Relaxed structures: P63/mmc Ti3AlC2(0001) on Fm-3m Li3Sb(110)

11 cells of Ti3AlC2(0001) on 3 of Li3Sb(110), with [5-4-10] along [1-1-2]; the film is strained by +3.7% and −2.8% in the plane and +0.0% along its normal. The learned potential PET-MAD placed the film on the substrate, for up to three pairs of terminations. DFT then relaxed up to 6 Å on each side of the interface, with the rest of the substrate held and the rest of the film rigid, and the same atoms of each slab alone.

The interface (22 Al, 44 C, 90 Li, 30 Sb and 66 Ti atoms), relaxed in r2SCAN+rVV10:
252
Lattice="4.6144 6.5257 0 -9.2287 6.5257 0 0 0 53.76" pbc="T T F"
Li 0.006 1.407 7.16
Li -4.608 5.12 7.167
Li 0.006 5.12 7.167
Sb -6.916 6.53 7.22
Sb -2.302 6.53 7.22
Sb 2.312 6.53 7.22
Li -4.608 7.933 7.16
Li 0.006 7.933 7.16
Li -4.608 11.645 7.167
Li -2.3 3.261 7.49
Li -6.914 9.786 7.49
Li -2.3 9.786 7.49
Sb -4.613 3.265 9.394
Sb 0.001 3.265 9.394
Sb -4.613 9.79 9.394
Li -6.921 4.956 9.519
Li -2.307 4.956 9.519
Li 2.308 4.956 9.519
Li -4.617 6.526 9.502
Li -0.003 6.526 9.502
Li 4.611 6.526 9.502
Li -6.92 8.098 9.521
Li -2.306 8.098 9.521
Li 2.308 8.098 9.521
Li 0 1.631 11.786
Li -2.307 3.263 11.786
Li 2.307 3.263 11.786
Li -4.614 4.894 11.786
Li 0 4.894 11.786
Sb -6.921 6.526 11.786
Sb -2.307 6.526 11.786
Sb 2.307 6.526 11.786
Li -4.614 8.157 11.786
Li 0 8.157 11.786
Li -2.307 9.789 11.786
Li -4.614 11.42 11.786
Li 0 0 14.093
Li -2.307 1.631 14.093
Sb -4.614 3.263 14.093
Sb 0 3.263 14.093
Li -6.921 4.894 14.093
Li -2.307 4.894 14.093
Li 2.307 4.894 14.093
Li -4.614 6.526 14.093
Li 0 6.526 14.093
Li -6.921 8.157 14.093
Li -2.307 8.157 14.093
Sb -4.614 9.789 14.093
Li 0 1.631 16.4
Li -2.307 3.263 16.4
Li 2.307 3.263 16.4
Li -4.614 4.894 16.4
Li 0 4.894 16.4
Sb -6.921 6.526 16.4
Sb -2.307 6.526 16.4
Sb 2.307 6.526 16.4
Li -4.614 8.157 16.4
Li 0 8.157 16.4
Li -2.307 9.789 16.4
Li -4.614 11.42 16.4
Li 0 0 18.707
Li -2.307 1.631 18.707
Sb -4.614 3.263 18.707
Sb 0 3.263 18.707
Li -6.921 4.894 18.707
Li -2.307 4.894 18.707
Li 2.307 4.894 18.707
Li -4.614 6.526 18.707
Li 0 6.526 18.707
Li -6.921 8.157 18.707
Li -2.307 8.157 18.707
Sb -4.614 9.789 18.707
Li 0 1.631 21.014
Li -2.307 3.263 21.014
Li 2.307 3.263 21.014
Li -4.614 4.894 21.014
Li 0 4.894 21.014
Sb -6.921 6.526 21.014
Sb -2.307 6.526 21.014
Sb 2.307 6.526 21.014
Li -4.614 8.157 21.014
Li 0 8.157 21.014
Li -2.307 9.789 21.014
Li -4.614 11.42 21.014
Li 0 0 23.322
Li -2.307 1.631 23.322
Sb -4.614 3.263 23.322
Sb 0 3.263 23.322
Li -6.921 4.894 23.322
Li -2.307 4.894 23.322
Li 2.307 4.894 23.322
Li -4.614 6.526 23.322
Li 0 6.526 23.322
Li -6.921 8.157 23.322
Li -2.307 8.157 23.322
Sb -4.614 9.789 23.322
Li -2.282 3.304 25.522
Li -0.005 1.653 25.632
Li -4.648 4.864 25.606
Li 0.024 4.92 25.624
Sb -6.96 6.509 25.591
Sb -2.311 6.497 25.585
Sb 2.316 6.562 25.597
Li -4.63 8.116 25.606
Li -0.009 8.182 25.606
Li -2.348 9.739 25.624
Li -6.917 9.764 25.61
Li -4.632 11.39 25.603
Li -4.675 6.439 27.836
Li -2.396 4.944 27.9
Li 2.407 4.98 27.896
Li -0.042 6.619 27.852
Li -6.905 8.027 27.901
Li -2.418 8.043 27.878
Li 2.246 8.185 27.907
Li -2.335 11.406 27.858
Li -4.553 12.99 27.86
Sb 0.023 3.381 28.036
Sb -4.6 9.663 27.95
Sb -0.143 9.797 27.992
Ti 1.384 2.517 30.438
Ti -1.545 3.714 30.435
Ti -4.448 4.924 30.391
Ti 0.979 5.512 30.417
Ti -4.832 7.888 30.394
Ti 0.555 8.424 30.412
Ti -2.363 9.661 30.375
Ti -5.261 10.88 30.42
Ti -7.375 6.139 30.463
Ti -1.959 6.665 30.453
Ti 3.502 7.275 30.451
C -3.352 3.53 31.447
C 2.128 4.134 31.421
C -6.258 4.725 31.434
C -1.242 8.287 31.447
C -0.402 2.353 31.48
C -0.821 5.304 31.469
C -3.748 6.512 31.476
C 1.705 7.088 31.481
C -6.657 7.708 31.464
C -4.16 9.485 31.46
C -4.58 12.459 31.483
Ti -2.228 2.152 32.774
Ti 0.3 3.935 32.769
Ti -2.648 5.116 32.776
Ti 2.815 5.713 32.772
Ti -5.553 6.314 32.763
Ti -0.118 6.898 32.775
Ti -8.505 7.5 32.786
Ti -3.05 8.095 32.764
Ti -5.978 9.283 32.762
Ti -0.537 9.868 32.752
Ti -3.461 11.057 32.767
C -4.456 4.923 34.048
C -4.874 7.893 34.047
C 0.574 8.483 34.05
C -2.355 9.673 34.048
C -5.291 10.86 34.05
C 1.422 2.555 34.052
C -1.521 3.737 34.05
C 0.997 5.515 34.05
C -7.387 6.112 34.052
C -1.94 6.703 34.051
C 3.513 7.298 34.056
Ti -0.39 2.368 35.122
Ti -3.327 3.554 35.122
Ti 2.127 4.148 35.122
Ti -6.263 4.741 35.122
Ti -0.81 5.334 35.122
Ti -3.746 6.521 35.122
Ti 1.707 7.114 35.122
Ti -6.683 7.707 35.122
Ti -1.229 8.3 35.122
Ti -4.166 9.487 35.122
Ti -4.585 12.453 35.122
Al -2.196 2.178 37.405
Al 0.321 3.957 37.405
Al -2.616 5.144 37.405
Al 2.838 5.737 37.405
Al -5.552 6.33 37.405
Al -0.099 6.924 37.405
Al -8.489 7.517 37.405
Al -3.035 8.11 37.405
Al -5.972 9.297 37.405
Al -0.518 9.89 37.405
Al -3.455 11.076 37.405
Ti -0.39 2.369 39.688
Ti -3.326 3.556 39.688
Ti 2.127 4.149 39.688
Ti -6.263 4.742 39.688
Ti -0.809 5.336 39.688
Ti -3.746 6.522 39.688
Ti 1.708 7.115 39.688
Ti -6.682 7.709 39.688
Ti -1.229 8.302 39.688
Ti -4.165 9.488 39.688
Ti -4.585 12.455 39.688
C -1.097 0.779 40.761
C 1.42 2.559 40.761
C -1.516 3.745 40.761
C -4.453 4.932 40.761
C 1.001 5.525 40.761
C -7.389 6.118 40.761
C -1.936 6.712 40.761
C -4.872 7.898 40.761
C 0.581 8.491 40.761
C -2.355 9.678 40.761
C -5.292 10.864 40.761
Ti -2.216 2.161 42.05
Ti 0.301 3.941 42.05
Ti -2.635 5.128 42.05
Ti 2.818 5.721 42.05
Ti -5.572 6.314 42.05
Ti -0.118 6.907 42.05
Ti -8.508 7.501 42.05
Ti -3.055 8.094 42.05
Ti -5.991 9.28 42.05
Ti -0.538 9.874 42.05
Ti -3.474 11.06 42.05
C -0.395 2.357 43.334
C -3.332 3.543 43.334
C 2.122 4.137 43.334
C -6.268 4.73 43.334
C -0.815 5.323 43.334
C -3.751 6.51 43.334
C 1.702 7.103 43.334
C -6.688 7.696 43.334
C -1.234 8.289 43.334
C -4.171 9.476 43.334
C -4.59 12.442 43.334
Ti 1.415 2.548 44.413
Ti -1.521 3.735 44.413
Ti -4.458 4.921 44.413
Ti 0.996 5.514 44.413
Ti -7.394 6.108 44.413
Ti -1.941 6.701 44.413
Ti 3.513 7.294 44.413
Ti -4.877 7.888 44.413
Ti 0.576 8.481 44.413
Ti -2.36 9.667 44.413
Ti -5.297 10.854 44.413
Al -2.248 2.127 46.65
Al 0.269 3.907 46.65
Al -2.668 5.093 46.65
Al 2.786 5.686 46.65
Al -5.604 6.28 46.65
Al -0.151 6.873 46.65
Al -8.54 7.466 46.65
Al -3.087 8.059 46.65
Al -6.024 9.246 46.65
Al -0.57 9.839 46.65
Al -3.507 11.026 46.65

The strained slab of P63/mmc Ti3AlC2(0001) alone (22 Al, 44 C and 66 Ti atoms), relaxed in r2SCAN+rVV10:
132
Lattice="4.6144 6.5257 0 -9.2287 6.5257 0 0 0 30.24" pbc="T T F"
Ti 1.403 2.518 7.014
Ti -1.534 3.705 7.014
Ti -4.47 4.891 7.014
Ti 0.983 5.485 7.014
Ti -7.406 6.078 7.014
Ti -1.953 6.671 7.014
Ti 3.5 7.264 7.014
Ti -4.889 7.858 7.014
Ti 0.564 8.451 7.014
Ti -2.372 9.637 7.014
Ti -5.309 10.824 7.014
C -0.403 2.341 8.023
C -3.34 3.527 8.023
C 2.114 4.12 8.023
C -6.276 4.714 8.023
C -0.823 5.307 8.023
C -3.759 6.493 8.023
C 1.694 7.087 8.023
C -6.695 7.68 8.023
C -1.242 8.273 8.023
C -4.178 9.46 8.023
C -4.598 12.426 8.023
Ti -2.228 2.142 9.355
Ti 0.289 3.921 9.355
Ti -2.648 5.108 9.355
Ti 2.806 5.701 9.355
Ti -5.584 6.294 9.355
Ti -0.131 6.888 9.355
Ti -8.521 7.481 9.355
Ti -3.067 8.074 9.355
Ti -6.003 9.261 9.355
Ti -0.55 9.854 9.355
Ti -3.487 11.04 9.355
C 1.406 2.537 10.63
C -1.531 3.724 10.63
C -4.467 4.91 10.63
C 0.986 5.504 10.63
C -7.404 6.097 10.63
C -1.95 6.69 10.63
C 3.503 7.283 10.63
C -4.887 7.877 10.63
C 0.567 8.47 10.63
C -2.37 9.656 10.63
C -5.306 10.843 10.63
Ti -0.401 2.353 11.7
Ti -3.337 3.54 11.7
Ti 2.116 4.133 11.7
Ti -6.274 4.726 11.7
Ti -0.821 5.32 11.7
Ti -3.757 6.506 11.7
Ti 1.696 7.099 11.7
Ti -6.693 7.692 11.7
Ti -1.24 8.286 11.7
Ti -4.176 9.472 11.7
Ti -4.596 12.438 11.7
Al -2.207 2.163 13.983
Al 0.31 3.943 13.983
Al -2.627 5.129 13.983
Al 2.827 5.723 13.983
Al -5.563 6.316 13.983
Al -0.11 6.909 13.983
Al -8.499 7.502 13.983
Al -3.046 8.095 13.983
Al -5.982 9.282 13.983
Al -0.529 9.875 13.983
Al -3.466 11.062 13.983
Ti -0.401 2.355 16.267
Ti -3.337 3.541 16.267
Ti 2.116 4.134 16.267
Ti -6.274 4.728 16.267
Ti -0.82 5.321 16.267
Ti -3.757 6.507 16.267
Ti 1.697 7.101 16.267
Ti -6.693 7.694 16.267
Ti -1.24 8.287 16.267
Ti -4.176 9.474 16.267
Ti -4.596 12.44 16.267
C 1.409 2.544 17.339
C -1.527 3.731 17.339
C -4.463 4.917 17.339
C 0.99 5.51 17.339
C -7.4 6.104 17.339
C -1.946 6.697 17.339
C 3.507 7.29 17.339
C -4.883 7.883 17.339
C 0.57 8.477 17.339
C -2.366 9.663 17.339
C -5.302 10.85 17.339
Ti -2.227 2.147 18.629
Ti 0.29 3.926 18.629
Ti -2.646 5.113 18.629
Ti 2.807 5.706 18.629
Ti -5.583 6.299 18.629
Ti -0.129 6.893 18.629
Ti -8.519 7.486 18.629
Ti -3.066 8.079 18.629
Ti -6.002 9.266 18.629
Ti -0.549 9.859 18.629
Ti -3.485 11.045 18.629
C -0.406 2.342 19.913
C -3.342 3.529 19.913
C 2.111 4.122 19.913
C -6.279 4.715 19.913
C -0.825 5.308 19.913
C -3.762 6.495 19.913
C 1.692 7.088 19.913
C -6.698 7.681 19.913
C -1.245 8.275 19.913
C -4.181 9.461 19.913
C -4.601 12.427 19.913
Ti 1.404 2.534 20.991
Ti -1.532 3.72 20.991
Ti -4.469 4.907 20.991
Ti 0.985 5.5 20.991
Ti -7.405 6.093 20.991
Ti -1.952 6.686 20.991
Ti 3.502 7.279 20.991
Ti -4.888 7.873 20.991
Ti 0.565 8.466 20.991
Ti -2.371 9.652 20.991
Ti -5.308 10.839 20.991
Al -2.259 2.112 23.229
Al 0.258 3.892 23.229
Al -2.679 5.079 23.229
Al 2.775 5.672 23.229
Al -5.615 6.265 23.229
Al -0.162 6.858 23.229
Al -8.551 7.452 23.229
Al -3.098 8.045 23.229
Al -6.034 9.231 23.229
Al -0.581 9.824 23.229
Al -3.517 11.011 23.229

The interface (22 Al, 44 C, 90 Li, 30 Sb and 66 Ti atoms), relaxed in r2SCAN+rVV10:
252
Lattice="4.6144 6.5257 0 -9.2287 6.5257 0 0 0 53.76" pbc="T T F"
Li 0.006 1.407 7.229
Li -4.608 5.12 7.236
Li 0.006 5.12 7.236
Li -4.608 7.933 7.229
Li 0.006 7.933 7.229
Li -4.608 11.645 7.236
Sb -6.916 6.53 7.289
Sb -2.302 6.53 7.289
Sb 2.312 6.53 7.289
Li -2.3 3.261 7.559
Li -6.914 9.786 7.559
Li -2.3 9.786 7.559
Sb -4.613 3.265 9.463
Sb 0.001 3.265 9.463
Sb -4.613 9.79 9.463
Li -6.921 4.956 9.588
Li -2.307 4.956 9.588
Li 2.308 4.956 9.588
Li -4.617 6.526 9.571
Li -0.003 6.526 9.571
Li 4.611 6.526 9.571
Li -6.92 8.098 9.59
Li -2.306 8.098 9.59
Li 2.308 8.098 9.59
Li 0 1.631 11.855
Li -2.307 3.263 11.855
Li 2.307 3.263 11.855
Li -4.614 4.894 11.855
Li 0 4.894 11.855
Sb -6.921 6.526 11.855
Sb -2.307 6.526 11.855
Sb 2.307 6.526 11.855
Li -4.614 8.157 11.855
Li 0 8.157 11.855
Li -2.307 9.789 11.855
Li -4.614 11.42 11.855
Li 0 0 14.162
Li -2.307 1.631 14.162
Sb -4.614 3.263 14.162
Sb 0 3.263 14.162
Li -6.921 4.894 14.162
Li -2.307 4.894 14.162
Li 2.307 4.894 14.162
Li -4.614 6.526 14.162
Li 0 6.526 14.162
Li -6.921 8.157 14.162
Li -2.307 8.157 14.162
Sb -4.614 9.789 14.162
Li 0 1.631 16.469
Li -2.307 3.263 16.469
Li 2.307 3.263 16.469
Li -4.614 4.894 16.469
Li 0 4.894 16.469
Sb -6.921 6.526 16.469
Sb -2.307 6.526 16.469
Sb 2.307 6.526 16.469
Li -4.614 8.157 16.469
Li 0 8.157 16.469
Li -2.307 9.789 16.469
Li -4.614 11.42 16.469
Li 0 0 18.776
Li -2.307 1.631 18.776
Sb -4.614 3.263 18.776
Sb 0 3.263 18.776
Li -6.921 4.894 18.776
Li -2.307 4.894 18.776
Li 2.307 4.894 18.776
Li -4.614 6.526 18.776
Li 0 6.526 18.776
Li -6.921 8.157 18.776
Li -2.307 8.157 18.776
Sb -4.614 9.789 18.776
Li 0 1.631 21.084
Li -2.307 3.263 21.084
Li 2.307 3.263 21.084
Li -4.614 4.894 21.084
Li 0 4.894 21.084
Sb -6.921 6.526 21.084
Sb -2.307 6.526 21.084
Sb 2.307 6.526 21.084
Li -4.614 8.157 21.084
Li 0 8.157 21.084
Li -2.307 9.789 21.084
Li -4.614 11.42 21.084
Li 0 0 23.391
Li -2.307 1.631 23.391
Sb -4.614 3.263 23.391
Sb 0 3.263 23.391
Li -6.921 4.894 23.391
Li -2.307 4.894 23.391
Li 2.307 4.894 23.391
Li -4.614 6.526 23.391
Li 0 6.526 23.391
Li -6.921 8.157 23.391
Li -2.307 8.157 23.391
Sb -4.614 9.789 23.391
Li -0.06 1.561 25.629
Li -0.048 4.908 25.628
Li -0.038 8.118 25.649
Li -2.347 3.286 25.69
Li 2.174 3.251 25.655
Li -4.622 4.964 25.672
Sb -6.948 6.548 25.676
Sb -2.33 6.534 25.688
Sb 2.27 6.476 25.691
Li -4.636 8.161 25.688
Li -2.243 9.791 25.682
Li -4.621 11.42 25.664
Sb -0.081 3.181 27.86
Li 0.094 6.516 27.936
Sb -0.046 9.804 27.885
Li -2.316 4.872 28.005
Li 4.34 6.458 28.006
Li -7.032 8.137 28.038
Li 2.241 8.135 27.966
Li 2.139 4.79 28.053
Li -6.932 5.036 28.058
Li -4.61 6.53 28.11
Li -2.252 8.114 28.055
Sb -4.647 9.866 28.078
Al 0.1 1.568 30.332
Al -0.358 4.556 30.347
Al 2.041 6.445 30.282
Al -6.417 6.779 30.329
Al -3.002 2.779 30.409
Al -3.185 5.773 30.429
Al -0.813 7.372 30.434
Al -3.678 8.575 30.431
Al -6.466 9.806 30.441
Al -1.057 10.406 30.429
Al -4.073 11.614 30.407
Ti -1.088 2.885 32.576
Ti -4.029 4.08 32.622
Ti 1.43 4.673 32.566
Ti -6.955 5.242 32.608
Ti 3.929 6.438 32.567
Ti -4.463 7.029 32.6
Ti 0.993 7.635 32.609
Ti -7.381 8.217 32.581
Ti -1.928 8.802 32.598
Ti -4.841 10 32.633
Ti -1.508 5.846 32.65
C -1.795 1.287 33.658
C 0.719 3.072 33.653
C -2.215 4.246 33.681
C 3.233 4.857 33.663
C -5.161 5.445 33.686
C 0.313 6.033 33.68
C -8.092 6.629 33.663
C -2.642 7.218 33.69
C -5.579 8.407 33.676
C -0.127 9.006 33.686
C -3.046 10.18 33.688
Ti 0.022 1.485 34.948
Ti -2.912 2.668 34.963
Ti -0.391 4.444 34.96
Ti -3.337 5.638 34.969
Ti 2.121 6.231 34.951
Ti -6.277 6.825 34.958
Ti -0.815 7.418 34.972
Ti -3.753 8.6 34.967
Ti -6.696 9.792 34.956
Ti -1.239 10.381 34.967
Ti -4.174 11.574 34.962
C -1.093 2.868 36.251
C -4.029 4.054 36.251
C 1.424 4.648 36.251
C -6.965 5.241 36.251
C -1.512 5.834 36.251
C 3.941 6.427 36.251
C -4.449 7.021 36.251
C 1.005 7.614 36.251
C -7.385 8.207 36.251
C -1.932 8.8 36.251
C -4.868 9.987 36.251
Ti -1.8 1.279 37.323
Ti 0.717 3.059 37.323
Ti -2.219 4.245 37.323
Ti 3.234 4.839 37.323
Ti -5.155 5.432 37.323
Ti 0.298 6.025 37.323
Ti -8.092 6.618 37.323
Ti -2.639 7.212 37.323
Ti -5.575 8.398 37.323
Ti -0.122 8.991 37.323
Ti -3.058 10.178 37.323
Al 0.009 1.471 39.607
Al -2.927 2.657 39.607
Al -0.41 4.437 39.607
Al -3.347 5.623 39.607
Al 2.106 6.217 39.607
Al -6.283 6.81 39.607
Al -0.83 7.403 39.607
Al -3.766 8.589 39.607
Al -6.703 9.776 39.607
Al -1.249 10.369 39.607
Al -4.186 11.556 39.607
Ti -1.8 1.28 41.89
Ti 0.717 3.059 41.89
Ti -2.219 4.246 41.89
Ti 3.234 4.839 41.89
Ti -5.156 5.432 41.89
Ti 0.298 6.026 41.89
Ti -8.092 6.619 41.89
Ti -2.639 7.212 41.89
Ti -5.575 8.399 41.89
Ti -0.122 8.992 41.89
Ti -3.058 10.178 41.89
C -1.091 2.87 42.958
C -4.028 4.056 42.958
C 1.426 4.65 42.958
C -6.964 5.243 42.958
C -1.511 5.836 42.958
C 3.943 6.429 42.958
C -4.447 7.023 42.958
C 1.006 7.616 42.958
C -7.383 8.209 42.958
C -1.93 8.802 42.958
C -4.867 9.989 42.958
Ti 0.026 1.49 44.232
Ti -2.911 2.677 44.232
Ti -0.394 4.456 44.232
Ti -3.33 5.643 44.232
Ti 2.123 6.236 44.232
Ti -6.267 6.829 44.232
Ti -0.813 7.423 44.232
Ti -3.75 8.609 44.232
Ti -6.686 9.796 44.232
Ti -1.233 10.389 44.232
Ti -4.169 11.575 44.232
C -1.79 1.293 45.556
C 0.727 3.073 45.556
C -2.209 4.26 45.556
C 3.244 4.853 45.556
C -5.145 5.446 45.556
C 0.308 6.039 45.556
C -8.082 6.632 45.556
C -2.629 7.226 45.556
C -5.565 8.412 45.556
C -0.112 9.005 45.556
C -3.048 10.192 45.556
Ti -1.077 2.889 46.579
Ti -4.013 4.076 46.579
Ti 1.44 4.669 46.579
Ti -6.949 5.262 46.579
Ti -1.496 5.856 46.579
Ti 3.957 6.449 46.579
Ti -4.433 7.042 46.579
Ti 1.021 7.635 46.579
Ti -7.369 8.229 46.579
Ti -1.916 8.822 46.579
Ti -4.852 10.008 46.579

The strained slab of P63/mmc Ti3AlC2(0001) alone (22 Al, 44 C and 66 Ti atoms), relaxed in r2SCAN+rVV10:
132
Lattice="4.6144 6.5257 0 -9.2287 6.5257 0 0 0 30.24" pbc="T T F"
Al 0.039 1.504 7.016
Al -2.897 2.69 7.016
Al -0.38 4.47 7.016
Al -3.316 5.656 7.016
Al 2.137 6.25 7.016
Al -6.253 6.843 7.016
Al -0.8 7.436 7.016
Al -3.736 8.623 7.016
Al -6.672 9.809 7.016
Al -1.219 10.402 7.016
Al -4.155 11.589 7.016
Ti -1.109 2.87 9.241
Ti -4.045 4.057 9.241
Ti 1.409 4.65 9.241
Ti -6.981 5.243 9.241
Ti -1.528 5.837 9.241
Ti 3.925 6.43 9.241
Ti -4.464 7.023 9.241
Ti 0.989 7.616 9.241
Ti -7.401 8.21 9.241
Ti -1.947 8.803 9.241
Ti -4.884 9.989 9.241
C 0.705 3.055 10.328
C -2.232 4.242 10.328
C 3.222 4.835 10.328
C -5.168 5.428 10.328
C 0.285 6.021 10.328
C -8.104 6.615 10.328
C -2.651 7.208 10.328
C 2.802 7.801 10.328
C -5.588 8.394 10.328
C -0.134 8.988 10.328
C -3.071 10.174 10.328
Ti 0.007 1.472 11.607
Ti -2.929 2.658 11.607
Ti -0.413 4.438 11.607
Ti -3.349 5.624 11.607
Ti 2.104 6.218 11.607
Ti -6.285 6.811 11.607
Ti -0.832 7.404 11.607
Ti -3.769 8.591 11.607
Ti -6.705 9.777 11.607
Ti -1.252 10.37 11.607
Ti -4.188 11.557 11.607
C -1.108 2.857 12.901
C -4.045 4.043 12.901
C 1.409 4.636 12.901
C -6.981 5.229 12.901
C -1.528 5.823 12.901
C 3.926 6.416 12.901
C -4.464 7.009 12.901
C 0.989 7.602 12.901
C -7.401 8.196 12.901
C -1.947 8.789 12.901
C -4.884 9.975 12.901
Ti 0.702 3.047 13.973
Ti -2.235 4.234 13.973
Ti 3.219 4.827 13.973
Ti -5.171 5.42 13.973
Ti 0.282 6.014 13.973
Ti -8.108 6.607 13.973
Ti -2.654 7.2 13.973
Ti 2.799 7.793 13.973
Ti -5.591 8.387 13.973
Ti -0.137 8.98 13.973
Ti -3.074 10.166 13.973
Al -0.007 1.459 16.257
Al -2.943 2.646 16.257
Al -0.426 4.425 16.257
Al -3.363 5.612 16.257
Al 2.091 6.205 16.257
Al -6.299 6.798 16.257
Al -0.846 7.392 16.257
Al -3.782 8.578 16.257
Al -6.718 9.765 16.257
Al -1.265 10.358 16.257
Al -4.202 11.544 16.257
Ti 0.701 3.048 18.54
Ti -2.235 4.234 18.54
Ti 3.218 4.828 18.54
Ti -5.171 5.421 18.54
Ti 0.282 6.014 18.54
Ti -8.108 6.607 18.54
Ti -2.654 7.201 18.54
Ti 2.799 7.794 18.54
Ti -5.591 8.387 18.54
Ti -0.138 8.98 18.54
Ti -3.074 10.167 18.54
C -1.107 2.858 19.608
C -4.043 4.045 19.608
C 1.41 4.638 19.608
C -6.98 5.231 19.608
C -1.526 5.825 19.608
C 3.927 6.418 19.608
C -4.463 7.011 19.608
C 0.991 7.604 19.608
C -7.399 8.198 19.608
C -1.946 8.791 19.608
C -4.882 9.977 19.608
Ti 0.01 1.479 20.882
Ti -2.926 2.665 20.882
Ti -0.409 4.445 20.882
Ti -3.346 5.631 20.882
Ti 2.107 6.225 20.882
Ti -6.282 6.818 20.882
Ti -0.829 7.411 20.882
Ti -3.765 8.598 20.882
Ti -6.702 9.784 20.882
Ti -1.248 10.377 20.882
Ti -4.185 11.564 20.882
C -1.805 1.282 22.206
C 0.712 3.062 22.206
C -2.225 4.248 22.206
C 3.229 4.841 22.206
C -5.161 5.435 22.206
C 0.292 6.028 22.206
C -8.098 6.621 22.206
C -2.644 7.214 22.206
C -5.581 8.401 22.206
C -0.127 8.994 22.206
C -3.064 10.181 22.206
Ti -1.092 2.878 23.229
Ti -4.029 4.064 23.229
Ti 1.425 4.658 23.229
Ti -6.965 5.251 23.229
Ti -1.512 5.844 23.229
Ti 3.942 6.437 23.229
Ti -4.448 7.031 23.229
Ti 1.005 7.624 23.229
Ti -7.385 8.217 23.229
Ti -1.931 8.81 23.229
Ti -4.868 9.997 23.229
